Relaxed crystal structures

Hf12Ti24C35S (Pmmm), no spin, relaxed in r2SCAN:
{"group": "Pmmm", "cell": {"a": 9.454, "b": 8.962, "c": 9.449}, "sites": [["S", "1a", 0, 0, 0], ["Hf", "2j", 0.1665, 0, 0.5], ["Hf", "1d", 0.5, 0, 0.5], ["Hf", "2l", 0.1665, 0.5, 0.5], ["Hf", "1h", 0.5, 0.5, 0.5], ["Hf", "2m", 0, 0.264, 0], ["Hf", "4y", 0.334, 0.2505, 0], ["Ti", "4w", 0.1781, 0, 0.1779], ["Ti", "2s", 0.5, 0, 0.1667], ["Ti", "4x", 0.1687, 0.5, 0.1693], ["Ti", "2t", 0.5, 0.5, 0.1668], ["Ti", "4u", 0, 0.2504, 0.3337], ["Ti", "8A", 0.3342, 0.2519, 0.3334], ["C", "2i", 0.3351, 0, 0], ["C", "1e", 0, 0.5, 0], ["C", "2k", 0.3341, 0.5, 0], ["C", "4z", 0.1667, 0.2504, 0.5], ["C", "2p", 0.5, 0.2503, 0.5], ["C", "2q", 0, 0, 0.3278], ["C", "4w", 0.3346, 0, 0.3283], ["C", "2r", 0, 0.5, 0.3272], ["C", "4x", 0.3333, 0.5, 0.3271], ["C", "8A", 0.1674, 0.2508, 0.1736], ["C", "4v", 0.5, 0.2506, 0.1735]]}
